Relaxed crystal structures

Mn2PtO6 (C2/m), relaxed in r2SCAN:
{"group": "C2/m", "cell": {"a": 8.649, "b": 6.267, "c": 6.952, "beta": 111.43}, "sites": [["Mn", "2a", 0, 0, 0], ["Mn", "2c", 0, 0, 0.5], ["Mn", "4i", 0.3358, 0, 0.8361], ["Pt", "4i", 0.328, 0, 0.3302], ["O", "4g", 0, 0.3069, 0], ["O", "8j", 0.3297, 0.3145, 0.3371], ["O", "4i", 0.0889, 0, 0.2887], ["O", "4i", 0.2233, 0, 0.0248], ["O", "4i", 0.5651, 0, 0.3639]]}

Ni3PtO6 (R3), relaxed in r2SCAN:
{"group": "R3", "cell": {"a": 4.99, "c": 13.495}, "sites": [["Ni", "3a", 0, 0, 0.356], ["Ni", "3a", 0, 0, 0.6437], ["Ni", "3a", 0, 0, 0.8417], ["Pt", "3a", 0, 0, 0.1555], ["O", "9b", 0.3245, 0.0199, 0.2474], ["O", "9b", 0.7054, 0.0041, 0.7522]]}

Co3PtO6 (R3), relaxed in r2SCAN:
{"group": "R3", "cell": {"a": 4.995, "c": 13.688}, "sites": [["Co", "3a", 0, 0, 0.356], ["Co", "3a", 0, 0, 0.6403], ["Co", "3a", 0, 0, 0.8388], ["Pt", "3a", 0, 0, 0.156], ["O", "9b", 0.3295, 0.0188, 0.2449], ["O", "9b", 0.7007, 0.0004, 0.7513]]}
